Relaxed structures from a DFT study of an adlayer of SiH3 on Si-terminated NbSi2(10-12)

They can include metastable forms and reference structures, such as a clean host or a free molecule. Learned potentials proposed many of the starting structures, and made any amorphous part.

A slab (H18Nb27Si66), relaxed in rev-vdW-DF2 with the first 45 atoms held:
111
Lattice="14.3393 0 0 -4.658 10.7008 0 0 0 25" pbc="T T F"
Si 10.837 1.617 6
Si 6.56 2.243 6.037
Si -0.275 5.184 6
Si 9.787 5.81 6.037
Si 2.952 8.751 6
Si -1.325 9.377 6.037
Si 13.782 0.504 6.487
Si 2.67 4.071 6.487
Si 5.897 7.638 6.487
Nb 8.364 0.541 6.881
Si 4.105 1.081 6.863
Nb 11.592 4.108 6.881
Si 7.332 4.648 6.863
Nb 0.479 7.674 6.881
Si 10.559 8.215 6.863
Nb 0.284 2.986 7.313
Nb 3.511 6.553 7.313
Nb 6.738 10.12 7.313
Nb 1.702 0.082 7.744
Nb 4.929 3.648 7.744
Nb 8.156 7.215 7.744
Si 9.119 3.031 7.763
Si -1.993 6.598 7.763
Si 1.234 10.165 7.763
Si 12.238 1.901 8.138
Si 1.126 5.468 8.138
Si 4.353 9.035 8.138
Si 6.803 2.023 8.588
Si 2.526 2.649 8.626
Si 10.03 5.59 8.588
Si 5.753 6.216 8.626
Si -1.082 9.157 8.588
Si 8.981 9.783 8.626
Si 9.748 0.911 9.076
Si -1.364 4.478 9.076
Si 1.863 8.045 9.076
Nb 4.331 0.947 9.47
Si 0.071 1.487 9.451
Nb 7.558 4.514 9.47
Si 3.298 5.054 9.451
Nb 10.785 8.081 9.47
Si 6.525 8.621 9.451
Nb 10.589 3.393 9.901
Nb -0.523 6.96 9.901
Nb 2.704 10.526 9.901
Nb 12.002 0.487 10.3
Si 5.096 3.419 10.326
Nb 0.891 4.064 10.307
Si 8.322 7.001 10.318
Nb 4.123 7.627 10.296
Si -2.787 10.569 10.33
Si 8.222 2.287 10.715
Si 11.443 5.852 10.712
Si 0.333 9.414 10.703
Si 2.731 2.424 11.134
Si 12.84 3.068 11.152
Si 1.713 6.638 11.16
Si 9.168 9.549 11.239
Si 4.94 10.204 11.161
Si 5.942 5.983 11.257
Si 5.759 1.28 11.706
Si -2.159 8.451 11.75
Si 8.949 4.878 11.751
Nb 3.51 4.952 12.003
Nb 6.734 8.521 12.009
Nb 0.338 1.402 12.064
Si 10.437 1.892 12.186
Si -0.683 5.466 12.199
Si 2.546 9.035 12.207
Nb 3.273 0.258 12.508
Nb 6.564 3.757 12.455
Nb 9.771 7.318 12.458
Si 12.235 0.182 12.932
Nb 7.997 0.864 12.896
Si 1.095 3.873 12.925
Nb 11.236 4.419 12.873
Si 4.333 7.361 12.915
Nb 0.122 7.999 12.872
Si 4.211 2.716 13.045
Si 7.398 6.31 13.21
Si -3.761 9.804 13.194
Si 12.774 2.49 13.521
Si 1.757 6.14 13.549
Si 4.935 9.68 13.537
Si 8.879 3.205 13.598
Si -2.239 6.779 13.595
Si 0.924 10.366 13.592
Si 1.869 1.579 14.349
H 2.949 0.301 14.437
H 6.095 3.658 14.399
H 9.309 7.185 14.396
H 11.333 4.767 14.837
H 0.231 8.359 14.818
H 7.991 1.254 14.875
Si 6.386 5.14 14.939
H 2.56 2.747 15.035
Si 9.598 8.668 14.957
Si 6.652 0.589 15.412
Si 10.028 4.067 15.415
H 5.031 5.593 15.379
Si -1.08 7.651 15.396
H 8.249 9.099 15.434
H 0.987 1.054 15.452
H 5.993 1.748 16.085
H 7.216 4.829 16.137
H 10.456 8.344 16.131
H 9.488 5.213 16.199
H -1.621 8.8 16.174
H 10.566 3.013 16.325
H -0.541 6.6 16.308
H 2.485 10.301 16.416

A slab (H18Nb27Si66), relaxed in rev-vdW-DF2 with the first 45 atoms held:
111
Lattice="14.3393 0 0 -4.658 10.7008 0 0 0 25" pbc="T T F"
Si 10.837 1.617 6
Si 6.56 2.243 6.037
Si -0.275 5.184 6
Si 9.787 5.81 6.037
Si 2.952 8.751 6
Si -1.325 9.377 6.037
Si 13.782 0.504 6.487
Si 2.67 4.071 6.487
Si 5.897 7.638 6.487
Nb 8.364 0.541 6.881
Si 4.105 1.081 6.863
Nb 11.592 4.108 6.881
Si 7.332 4.648 6.863
Nb 0.479 7.674 6.881
Si 10.559 8.215 6.863
Nb 0.284 2.986 7.313
Nb 3.511 6.553 7.313
Nb 6.738 10.12 7.313
Nb 1.702 0.082 7.744
Nb 4.929 3.648 7.744
Nb 8.156 7.215 7.744
Si 9.119 3.031 7.763
Si -1.993 6.598 7.763
Si 1.234 10.165 7.763
Si 12.238 1.901 8.138
Si 1.126 5.468 8.138
Si 4.353 9.035 8.138
Si 6.803 2.023 8.588
Si 2.526 2.649 8.626
Si 10.03 5.59 8.588
Si 5.753 6.216 8.626
Si -1.082 9.157 8.588
Si 8.981 9.783 8.626
Si 9.748 0.911 9.076
Si -1.364 4.478 9.076
Si 1.863 8.045 9.076
Nb 4.331 0.947 9.47
Si 0.071 1.487 9.451
Nb 7.558 4.514 9.47
Si 3.298 5.054 9.451
Nb 10.785 8.081 9.47
Si 6.525 8.621 9.451
Nb 10.589 3.393 9.901
Nb -0.523 6.96 9.901
Nb 2.704 10.526 9.901
Nb 12.001 0.483 10.297
Si 5.096 3.444 10.315
Nb 0.892 4.053 10.303
Si 8.321 7.005 10.327
Nb 4.118 7.626 10.306
Si -2.79 10.572 10.318
Si 8.213 2.289 10.709
Si 11.434 5.876 10.72
Si 0.318 9.44 10.714
Si 12.834 3.062 11.149
Si 2.733 2.406 11.229
Si 5.971 5.983 11.231
Si 1.729 6.673 11.183
Si 4.953 10.247 11.195
Si 9.171 9.543 11.274
Si 5.689 1.366 11.707
Si -2.191 8.482 11.715
Si 8.95 4.896 11.751
Nb 0.285 1.372 12.016
Nb 3.511 4.947 11.998
Nb 6.738 8.53 12.008
Si 10.448 1.903 12.205
Si -0.614 5.404 12.177
Si 2.61 8.976 12.191
Nb 3.334 0.197 12.453
Nb 6.545 3.773 12.464
Nb 9.793 7.321 12.471
Si 12.22 0.194 12.935
Nb 7.955 0.869 12.893
Si 1.189 3.653 12.929
Nb 11.255 4.437 12.89
Si 4.408 7.232 12.925
Nb 0.078 8.006 12.908
Si 4.181 2.753 13.204
Si 7.381 6.328 13.241
Si -3.679 9.874 13.217
Si 12.84 2.537 13.524
Si 1.582 5.895 13.512
Si -2.152 6.807 13.494
Si 4.817 9.472 13.531
Si 1.045 10.387 13.459
Si 8.853 3.243 13.589
H 2.888 0.097 14.411
H 6.063 3.642 14.39
H 9.343 7.212 14.418
H 8.035 1.123 14.896
H 11.361 4.779 14.854
H 0.3 8.317 14.907
Si 3.413 1.498 14.982
Si 6.373 5.121 14.954
Si 9.86 8.622 14.986
Si 10.005 4.146 15.398
H 5.022 5.549 15.435
Si 1.098 7.059 15.436
Si 4.305 10.652 15.435
H 2.177 1.989 15.669
H 8.611 9.107 15.654
H 4.445 1.096 15.988
H -3.462 8.229 16.01
H 10.114 0.639 16.085
H 7.214 4.773 16.136
H 9.457 5.326 16.121
H 2.265 7.673 16.131
H 10.496 3.128 16.37
H 0.167 6.412 16.405
H 3.42 10.005 16.445

A slab (H18Nb27Si66), relaxed in rev-vdW-DF2 with the first 45 atoms held:
111
Lattice="14.3393 0 0 -4.658 10.7008 0 0 0 25" pbc="T T F"
Si 10.837 1.617 6
Si 6.56 2.243 6.037
Si -0.275 5.184 6
Si 9.787 5.81 6.037
Si 2.952 8.751 6
Si -1.325 9.377 6.037
Si 13.782 0.504 6.487
Si 2.67 4.071 6.487
Si 5.897 7.638 6.487
Nb 8.364 0.541 6.881
Si 4.105 1.081 6.863
Nb 11.592 4.108 6.881
Si 7.332 4.648 6.863
Nb 0.479 7.674 6.881
Si 10.559 8.215 6.863
Nb 0.284 2.986 7.313
Nb 3.511 6.553 7.313
Nb 6.738 10.12 7.313
Nb 1.702 0.082 7.744
Nb 4.929 3.648 7.744
Nb 8.156 7.215 7.744
Si 9.119 3.031 7.763
Si -1.993 6.598 7.763
Si 1.234 10.165 7.763
Si 12.238 1.901 8.138
Si 1.126 5.468 8.138
Si 4.353 9.035 8.138
Si 6.803 2.023 8.588
Si 2.526 2.649 8.626
Si 10.03 5.59 8.588
Si 5.753 6.216 8.626
Si -1.082 9.157 8.588
Si 8.981 9.783 8.626
Si 9.748 0.911 9.076
Si -1.364 4.478 9.076
Si 1.863 8.045 9.076
Nb 4.331 0.947 9.47
Si 0.071 1.487 9.451
Nb 7.558 4.514 9.47
Si 3.298 5.054 9.451
Nb 10.785 8.081 9.47
Si 6.525 8.621 9.451
Nb 10.589 3.393 9.901
Nb -0.523 6.96 9.901
Nb 2.704 10.526 9.901
Nb 12.008 0.485 10.307
Si 5.106 3.434 10.316
Nb 0.897 4.051 10.328
Si 8.32 7.003 10.318
Nb 4.116 7.616 10.291
Si -2.802 10.586 10.322
Si 8.212 2.289 10.718
Si 11.435 5.866 10.716
Si 0.335 9.414 10.704
Si 2.813 2.451 11.14
Si 12.847 3.056 11.162
Si 1.717 6.665 11.187
Si 4.933 10.194 11.158
Si 5.961 5.992 11.26
Si 9.144 9.538 11.274
Si 5.719 1.317 11.738
Si -2.163 8.466 11.678
Si 8.94 4.877 11.755
Nb 3.541 4.98 11.987
Nb 6.724 8.522 12.019
Nb 0.328 1.362 12.181
Si 10.43 1.899 12.171
Si -0.613 5.394 12.191
Si 2.541 9.043 12.224
Nb 9.793 7.304 12.442
Nb 3.289 0.232 12.454
Nb 6.541 3.765 12.476
Nb 7.986 0.869 12.893
Si 1.214 3.834 12.923
Nb 11.237 4.429 12.887
Si 4.308 7.388 12.908
Nb 0.077 7.989 12.888
Si 12.186 0.191 12.957
Si 4.136 2.761 13.183
Si 7.407 6.32 13.224
Si -3.673 9.746 13.175
Si 12.721 2.482 13.543
Si -2.153 6.788 13.457
Si 4.968 9.718 13.544
Si 8.865 3.213 13.597
Si 1.753 6.03 13.579
Si 0.909 10.376 13.59
H 0.5 1.178 14.05
Si 2.117 1.826 14.149
H 2.794 0.248 14.316
H 6.079 3.667 14.414
H 9.365 7.157 14.4
H 7.97 1.27 14.869
H 11.329 4.794 14.862
Si 6.372 5.154 14.942
H 0.039 8.243 14.881
Si 9.91 8.55 14.987
Si 6.624 0.622 15.407
Si 10.022 4.077 15.415
H 5.022 5.618 15.386
Si 0.974 7.09 15.452
H 1.941 2.022 15.625
H 8.683 9.05 15.684
H -3.396 8.12 15.981
H 5.963 1.792 16.061
H 7.197 4.84 16.144
H 9.452 5.205 16.202
H 1.997 7.823 16.25
H 10.551 3.019 16.324
H 0.056 6.304 16.328
H 2.462 10.361 16.434

A slab (H18Nb27Si66), relaxed in rev-vdW-DF2 with the first 45 atoms held:
111
Lattice="14.3393 0 0 -4.658 10.7008 0 0 0 25" pbc="T T F"
Si 10.837 1.617 6
Si 6.56 2.243 6.037
Si -0.275 5.184 6
Si 9.787 5.81 6.037
Si 2.952 8.751 6
Si -1.325 9.377 6.037
Si 13.782 0.504 6.487
Si 2.67 4.071 6.487
Si 5.897 7.638 6.487
Nb 8.364 0.541 6.881
Si 4.105 1.081 6.863
Nb 11.592 4.108 6.881
Si 7.332 4.648 6.863
Nb 0.479 7.674 6.881
Si 10.559 8.215 6.863
Nb 0.284 2.986 7.313
Nb 3.511 6.553 7.313
Nb 6.738 10.12 7.313
Nb 1.702 0.082 7.744
Nb 4.929 3.648 7.744
Nb 8.156 7.215 7.744
Si 9.119 3.031 7.763
Si -1.993 6.598 7.763
Si 1.234 10.165 7.763
Si 12.238 1.901 8.138
Si 1.126 5.468 8.138
Si 4.353 9.035 8.138
Si 6.803 2.023 8.588
Si 2.526 2.649 8.626
Si 10.03 5.59 8.588
Si 5.753 6.216 8.626
Si -1.082 9.157 8.588
Si 8.981 9.783 8.626
Si 9.748 0.911 9.076
Si -1.364 4.478 9.076
Si 1.863 8.045 9.076
Nb 4.331 0.947 9.47
Si 0.071 1.487 9.451
Nb 7.558 4.514 9.47
Si 3.298 5.054 9.451
Nb 10.785 8.081 9.47
Si 6.525 8.621 9.451
Nb 10.589 3.393 9.901
Nb -0.523 6.96 9.901
Nb 2.704 10.526 9.901
Nb 12.003 0.482 10.297
Si 5.102 3.437 10.319
Nb 0.893 4.045 10.285
Si 8.323 7.006 10.325
Nb 4.121 7.627 10.305
Si -2.777 10.581 10.323
Si 8.218 2.292 10.706
Si 11.434 5.877 10.717
Si 0.326 9.413 10.719
Si 12.83 3.054 11.144
Si 1.716 6.646 11.168
Si 4.953 10.239 11.199
Si 2.719 2.402 11.25
Si 5.962 5.992 11.253
Si 9.179 9.552 11.275
Si 5.717 1.349 11.725
Si -2.182 8.497 11.707
Si 8.946 4.898 11.754
Nb 0.294 1.385 12.012
Nb 3.507 4.952 12.008
Nb 6.749 8.534 12.008
Si 10.453 1.891 12.209
Si -0.601 5.389 12.152
Si 2.56 9.028 12.179
Nb 3.363 0.194 12.474
Nb 6.555 3.778 12.462
Nb 9.798 7.327 12.467
Si 12.236 0.208 12.933
Nb 7.971 0.869 12.878
Si 1.154 3.742 12.915
Nb 11.25 4.422 12.88
Si 4.343 7.28 12.919
Nb 0.077 7.969 12.915
Si 4.2 2.748 13.174
Si 7.393 6.331 13.24
Si -3.664 9.889 13.214
Si -2.154 6.752 13.431
Si 12.879 2.567 13.526
Si 1.681 6.068 13.541
Si 4.858 9.493 13.547
Si 8.865 3.231 13.587
Si 1.085 10.366 13.65
H 2.947 0.116 14.44
H 6.061 3.649 14.385
H 9.359 7.215 14.413
H 11.362 4.771 14.842
H 7.958 1.103 14.874
Si 6.373 5.128 14.949
H -0.348 7.926 14.865
Si 3.333 1.586 14.96
Si 9.908 8.615 14.981
Si 9.012 0.036 15.413
Si 10 4.157 15.393
H 5.022 5.565 15.417
H 2.037 2.052 15.542
Si 0.658 9.02 15.482
H 8.682 9.1 15.689
H 10.151 0.798 15.998
H 4.324 1.331 16.046
H -3.388 8.207 15.975
H 7.205 4.78 16.138
H 9.447 5.355 16.084
H 1.701 8.281 16.252
H 10.492 3.168 16.394
H -0.33 9.614 16.433
H 3.528 10.088 16.471

A slab (H24Nb27Si68), relaxed in rev-vdW-DF2 with the first 45 atoms held:
119
Lattice="14.3393 0 0 -4.658 10.7008 0 0 0 25" pbc="T T F"
Si 10.837 1.617 6
Si 6.56 2.243 6.037
Si -0.275 5.184 6
Si 9.787 5.81 6.037
Si 2.952 8.751 6
Si -1.325 9.377 6.037
Si 13.782 0.504 6.487
Si 2.67 4.071 6.487
Si 5.897 7.638 6.487
Nb 8.364 0.541 6.881
Si 4.105 1.081 6.863
Nb 11.592 4.108 6.881
Si 7.332 4.648 6.863
Nb 0.479 7.674 6.881
Si 10.559 8.215 6.863
Nb 0.284 2.986 7.313
Nb 3.511 6.553 7.313
Nb 6.738 10.12 7.313
Nb 1.702 0.082 7.744
Nb 4.929 3.648 7.744
Nb 8.156 7.215 7.744
Si 9.119 3.031 7.763
Si -1.993 6.598 7.763
Si 1.234 10.165 7.763
Si 12.238 1.901 8.138
Si 1.126 5.468 8.138
Si 4.353 9.035 8.138
Si 6.803 2.023 8.588
Si 2.526 2.649 8.626
Si 10.03 5.59 8.588
Si 5.753 6.216 8.626
Si -1.082 9.157 8.588
Si 8.981 9.783 8.626
Si 9.748 0.911 9.076
Si -1.364 4.478 9.076
Si 1.863 8.045 9.076
Nb 4.331 0.947 9.47
Si 0.071 1.487 9.451
Nb 7.558 4.514 9.47
Si 3.298 5.054 9.451
Nb 10.785 8.081 9.47
Si 6.525 8.621 9.451
Nb 10.589 3.393 9.901
Nb -0.523 6.96 9.901
Nb 2.704 10.526 9.901
Nb 11.996 0.485 10.3
Si 5.091 3.42 10.331
Nb 0.885 4.074 10.306
Si 8.32 7.009 10.314
Nb 4.116 7.626 10.297
Si -2.791 10.573 10.33
Si 8.208 2.319 10.718
Si 11.445 5.849 10.707
Si 0.338 9.42 10.7
Si 2.726 2.433 11.139
Si 12.844 3.108 11.194
Si 1.723 6.639 11.172
Si 9.178 9.553 11.225
Si 4.948 10.194 11.18
Si 5.932 5.98 11.271
Si 5.761 1.282 11.713
Si 8.911 4.926 11.719
Si -2.154 8.463 11.739
Nb 3.506 4.955 12.001
Nb 6.725 8.507 11.998
Nb 0.328 1.408 12.059
Si 10.5 1.825 12.176
Si -0.681 5.458 12.246
Si 2.557 9.013 12.243
Nb 6.575 3.753 12.448
Nb 9.768 7.331 12.449
Nb 3.267 0.264 12.506
Nb 0.133 7.996 12.834
Si 12.248 0.092 12.936
Nb 8.017 0.861 12.873
Si 1.141 3.924 12.892
Nb 11.18 4.426 12.882
Si 4.347 7.378 12.912
Si 4.2 2.726 13.053
Si 7.413 6.321 13.202
Si -3.746 9.82 13.181
Si 12.694 2.327 13.534
Si 8.961 3.204 13.458
Si -2.262 6.819 13.586
Si 0.91 10.373 13.587
Si 1.83 6.17 13.739
Si 4.987 9.684 13.726
Si 1.813 1.587 14.338
H 2.915 0.33 14.427
H 6.179 3.656 14.423
H 9.297 7.255 14.408
H 0.331 8.232 14.776
H 8.09 1.137 14.857
H 11.264 4.676 14.895
H 2.523 2.743 15.02
Si 6.734 5.036 14.991
Si 9.667 8.707 14.974
Si -1.094 7.762 15.347
Si 6.649 0.653 15.366
H 0.957 1.056 15.463
Si 12.099 3.45 15.45
H 8.352 9.222 15.454
H 5.535 5.526 15.729
H 7.816 4.629 15.943
H 6.048 1.881 15.964
Si 2.187 5.698 16.038
H -1.543 9.004 16.033
Si 5.393 9.215 16.013
H 10.52 8.344 16.142
H -1.131 4.092 16.209
H 3.427 4.883 16.216
H 6.365 8.09 16.174
H -0.657 6.744 16.348
H 11.14 2.75 16.352
H 2.383 10.397 16.439
H 1.05 4.931 16.635
H 4.128 8.812 16.7
H 5.94 10.427 16.706
H 2.342 6.978 16.801

A slab (H24Nb27Si68), relaxed in rev-vdW-DF2 with the first 45 atoms held:
119
Lattice="14.3393 0 0 -4.658 10.7008 0 0 0 25" pbc="T T F"
Si 10.837 1.617 6
Si 6.56 2.243 6.037
Si -0.275 5.184 6
Si 9.787 5.81 6.037
Si 2.952 8.751 6
Si -1.325 9.377 6.037
Si 13.782 0.504 6.487
Si 2.67 4.071 6.487
Si 5.897 7.638 6.487
Nb 8.364 0.541 6.881
Si 4.105 1.081 6.863
Nb 11.592 4.108 6.881
Si 7.332 4.648 6.863
Nb 0.479 7.674 6.881
Si 10.559 8.215 6.863
Nb 0.284 2.986 7.313
Nb 3.511 6.553 7.313
Nb 6.738 10.12 7.313
Nb 1.702 0.082 7.744
Nb 4.929 3.648 7.744
Nb 8.156 7.215 7.744
Si 9.119 3.031 7.763
Si -1.993 6.598 7.763
Si 1.234 10.165 7.763
Si 12.238 1.901 8.138
Si 1.126 5.468 8.138
Si 4.353 9.035 8.138
Si 6.803 2.023 8.588
Si 2.526 2.649 8.626
Si 10.03 5.59 8.588
Si 5.753 6.216 8.626
Si -1.082 9.157 8.588
Si 8.981 9.783 8.626
Si 9.748 0.911 9.076
Si -1.364 4.478 9.076
Si 1.863 8.045 9.076
Nb 4.331 0.947 9.47
Si 0.071 1.487 9.451
Nb 7.558 4.514 9.47
Si 3.298 5.054 9.451
Nb 10.785 8.081 9.47
Si 6.525 8.621 9.451
Nb 10.589 3.393 9.901
Nb -0.523 6.96 9.901
Nb 2.704 10.526 9.901
Nb 11.998 0.484 10.292
Si 5.101 3.429 10.317
Nb 0.898 4.053 10.332
Si 8.316 7.005 10.321
Nb 4.121 7.62 10.277
Si -2.802 10.582 10.329
Si 8.213 2.294 10.71
Si 11.44 5.856 10.705
Si 0.343 9.414 10.704
Si 2.793 2.455 11.15
Si 12.857 3.077 11.194
Si 1.709 6.631 11.157
Si 4.939 10.197 11.169
Si 5.956 5.994 11.251
Si 9.147 9.555 11.277
Si 5.724 1.31 11.739
Si -2.151 8.429 11.734
Si 8.931 4.885 11.755
Nb 3.543 4.979 11.991
Nb 6.721 8.525 11.996
Nb 0.319 1.392 12.162
Si 10.424 1.882 12.21
Si -0.68 5.443 12.211
Si 2.561 9.029 12.241
Nb 3.286 0.229 12.457
Nb 6.533 3.764 12.467
Nb 9.772 7.315 12.451
Nb 11.225 4.412 12.834
Si 12.171 0.215 12.908
Nb 8.002 0.866 12.851
Si 4.368 7.416 12.864
Nb 0.128 8 12.863
Si 1.177 3.935 12.966
Si 4.143 2.759 13.165
Si 7.379 6.326 13.215
Si -3.699 9.776 13.188
Si 8.847 3.223 13.581
Si 1.863 6.239 13.558
Si -2.232 6.753 13.585
Si 0.923 10.374 13.593
Si 5.007 9.719 13.721
Si 12.73 2.445 13.752
H 0.483 1.21 14.012
Si 2.102 1.87 14.119
H 2.779 0.27 14.309
H 6.11 3.678 14.422
H 9.31 7.219 14.391
H 8.082 1.158 14.827
H 11.396 4.631 14.793
H 0.227 8.339 14.815
Si 6.363 5.165 14.948
Si 9.643 8.684 14.958
Si 9.953 4.218 15.349
Si 6.663 0.651 15.369
H 4.997 5.595 15.377
Si -1.052 7.577 15.395
H 8.299 9.169 15.379
H 1.933 2.049 15.595
H 6.085 1.873 16.002
H 9.502 5.482 15.993
Si 5.136 9.029 15.989
Si 12.915 1.899 16.064
H 7.197 4.879 16.153
H 6.304 8.118 16.206
H 10.46 8.337 16.154
H -1.596 8.684 16.23
H -0.314 0.914 16.265
H -0.48 6.495 16.25
H 3.895 8.255 16.322
H 10.343 3.23 16.394
H 2.434 10.382 16.417
H 11.664 1.262 16.578
H -1.135 3.111 16.897
H 5.245 10.179 16.94

A slab (H24Nb27Si68), relaxed in rev-vdW-DF2 with the first 45 atoms held:
119
Lattice="14.3393 0 0 -4.658 10.7008 0 0 0 25" pbc="T T F"
Si 10.837 1.617 6
Si 6.56 2.243 6.037
Si -0.275 5.184 6
Si 9.787 5.81 6.037
Si 2.952 8.751 6
Si -1.325 9.377 6.037
Si 13.782 0.504 6.487
Si 2.67 4.071 6.487
Si 5.897 7.638 6.487
Nb 8.364 0.541 6.881
Si 4.105 1.081 6.863
Nb 11.592 4.108 6.881
Si 7.332 4.648 6.863
Nb 0.479 7.674 6.881
Si 10.559 8.215 6.863
Nb 0.284 2.986 7.313
Nb 3.511 6.553 7.313
Nb 6.738 10.12 7.313
Nb 1.702 0.082 7.744
Nb 4.929 3.648 7.744
Nb 8.156 7.215 7.744
Si 9.119 3.031 7.763
Si -1.993 6.598 7.763
Si 1.234 10.165 7.763
Si 12.238 1.901 8.138
Si 1.126 5.468 8.138
Si 4.353 9.035 8.138
Si 6.803 2.023 8.588
Si 2.526 2.649 8.626
Si 10.03 5.59 8.588
Si 5.753 6.216 8.626
Si -1.082 9.157 8.588
Si 8.981 9.783 8.626
Si 9.748 0.911 9.076
Si -1.364 4.478 9.076
Si 1.863 8.045 9.076
Nb 4.331 0.947 9.47
Si 0.071 1.487 9.451
Nb 7.558 4.514 9.47
Si 3.298 5.054 9.451
Nb 10.785 8.081 9.47
Si 6.525 8.621 9.451
Nb 10.589 3.393 9.901
Nb -0.523 6.96 9.901
Nb 2.704 10.526 9.901
Nb 12 0.501 10.306
Si 5.094 3.418 10.323
Nb 0.89 4.067 10.304
Si 8.32 7.004 10.321
Nb 4.125 7.637 10.288
Si -2.791 10.57 10.325
Si 8.229 2.288 10.708
Si 11.442 5.857 10.703
Si 0.343 9.405 10.707
Si 2.709 2.423 11.15
Si 1.717 6.621 11.131
Si 12.847 3.053 11.175
Si 4.95 10.206 11.177
Si 5.937 5.991 11.265
Si 9.152 9.558 11.264
Si 5.767 1.271 11.701
Si 8.934 4.883 11.753
Si -2.167 8.431 11.751
Nb 3.502 4.943 12.011
Nb 6.733 8.517 12
Nb 0.333 1.401 12.085
Si 10.427 1.891 12.215
Si -0.704 5.47 12.184
Si 2.565 9.033 12.253
Nb 6.554 3.753 12.446
Nb 3.301 0.229 12.466
Nb 9.76 7.316 12.467
Nb 11.233 4.414 12.834
Si 12.237 0.364 12.929
Nb 8.009 0.861 12.857
Si 1.069 3.956 12.932
Si 4.388 7.482 12.878
Nb 0.118 7.995 12.872
Si 4.212 2.7 13.029
Si 7.385 6.311 13.219
Si -3.722 9.795 13.169
Si 1.953 6.345 13.529
Si 8.856 3.203 13.578
Si -2.25 6.751 13.611
Si 0.928 10.368 13.597
Si 5.253 9.936 13.729
Si -1.139 2.907 13.784
Si 1.839 1.456 14.341
H 3.032 0.294 14.382
H 6.122 3.664 14.403
H 9.299 7.243 14.427
H 8.08 1.162 14.832
H 11.376 4.636 14.784
H 0.227 8.349 14.814
Si 6.387 5.14 14.95
H 2.485 2.689 14.955
Si 9.657 8.712 14.963
Si 6.661 0.655 15.372
Si 10.02 4.033 15.37
H 5.019 5.575 15.366
Si -1.063 7.603 15.405
H 8.339 9.264 15.39
H 1.146 0.833 15.526
H 6.071 1.882 15.983
Si 5.343 9.149 15.962
Si -0.798 2.859 16.149
H 10.497 2.919 16.241
H 7.214 4.842 16.154
H 9.562 5.192 16.187
H 6.393 8.101 16.158
H 10.478 8.374 16.158
H -1.597 8.73 16.218
H -0.481 6.542 16.277
H 4.023 8.516 16.282
H 2.428 10.403 16.437
H 0.627 3.078 16.543
H -1.571 3.995 16.744
H 13.06 1.584 16.772
H 5.589 10.259 16.94

A slab (H24Nb27Si68), relaxed in rev-vdW-DF2 with the first 45 atoms held:
119
Lattice="14.3393 0 0 -4.658 10.7008 0 0 0 25" pbc="T T F"
Si 10.837 1.617 6
Si 6.56 2.243 6.037
Si -0.275 5.184 6
Si 9.787 5.81 6.037
Si 2.952 8.751 6
Si -1.325 9.377 6.037
Si 13.782 0.504 6.487
Si 2.67 4.071 6.487
Si 5.897 7.638 6.487
Nb 8.364 0.541 6.881
Si 4.105 1.081 6.863
Nb 11.592 4.108 6.881
Si 7.332 4.648 6.863
Nb 0.479 7.674 6.881
Si 10.559 8.215 6.863
Nb 0.284 2.986 7.313
Nb 3.511 6.553 7.313
Nb 6.738 10.12 7.313
Nb 1.702 0.082 7.744
Nb 4.929 3.648 7.744
Nb 8.156 7.215 7.744
Si 9.119 3.031 7.763
Si -1.993 6.598 7.763
Si 1.234 10.165 7.763
Si 12.238 1.901 8.138
Si 1.126 5.468 8.138
Si 4.353 9.035 8.138
Si 6.803 2.023 8.588
Si 2.526 2.649 8.626
Si 10.03 5.59 8.588
Si 5.753 6.216 8.626
Si -1.082 9.157 8.588
Si 8.981 9.783 8.626
Si 9.748 0.911 9.076
Si -1.364 4.478 9.076
Si 1.863 8.045 9.076
Nb 4.331 0.947 9.47
Si 0.071 1.487 9.451
Nb 7.558 4.514 9.47
Si 3.298 5.054 9.451
Nb 10.785 8.081 9.47
Si 6.525 8.621 9.451
Nb 10.589 3.393 9.901
Nb -0.523 6.96 9.901
Nb 2.704 10.526 9.901
Nb 11.999 0.486 10.281
Si 5.095 3.425 10.329
Nb 0.887 4.073 10.303
Si 8.321 7.003 10.315
Nb 4.118 7.624 10.294
Si -2.803 10.571 10.332
Si 8.227 2.285 10.721
Si 11.445 5.859 10.706
Si 0.329 9.422 10.7
Si 2.717 2.431 11.136
Si 12.851 3.082 11.18
Si 1.721 6.64 11.178
Si 9.177 9.558 11.233
Si 4.938 10.2 11.151
Si 5.938 5.994 11.272
Si 5.767 1.278 11.708
Si 8.954 4.884 11.739
Si -2.161 8.459 11.752
Nb 3.511 4.962 11.989
Nb 6.732 8.523 12.013
Nb 0.321 1.407 12.058
Si 10.464 1.877 12.233
Si -0.681 5.444 12.236
Si 2.537 9.035 12.216
Nb 9.771 7.323 12.443
Nb 3.279 0.252 12.479
Nb 6.554 3.766 12.462
Nb 11.242 4.417 12.838
Nb 0.127 7.992 12.835
Si 12.274 0.186 12.869
Nb 8.008 0.873 12.902
Si 1.141 3.911 12.892
Si 4.284 7.367 12.926
Si 4.199 2.723 13.036
Si 7.42 6.321 13.197
Si -3.774 9.826 13.209
Si 4.973 9.712 13.526
Si 8.867 3.245 13.59
Si -2.25 6.786 13.573
Si 0.921 10.358 13.591
Si 12.716 2.402 13.737
Si 1.774 6.117 13.75
Si 1.88 1.612 14.281
H 2.964 0.325 14.386
H 6.064 3.726 14.422
H 9.352 7.181 14.373
H 11.42 4.645 14.8
H 0.283 8.249 14.784
H 8 1.246 14.879
H 2.684 2.784 14.853
Si 6.424 5.189 14.95
Si 9.571 8.66 14.952
Si 9.958 4.292 15.347
Si -1.142 7.767 15.344
Si 6.657 0.577 15.411
H 5.103 5.731 15.379
H 8.185 8.997 15.394
H 1.137 1.163 15.504
H 9.524 5.586 15.939
Si 12.593 1.688 16.006
H -1.629 9.018 15.988
H 6.002 1.734 16.091
Si 2.079 5.618 16.051
H 10.417 8.355 16.143
H 7.244 4.854 16.151
H 13.54 0.563 16.269
H 11.214 1.171 16.282
H 3.226 4.685 16.267
H 10.302 3.345 16.443
H -0.717 6.778 16.376
H 2.492 10.281 16.405
H 0.858 4.962 16.615
H 2.342 6.878 16.82
H 12.9 2.79 16.973
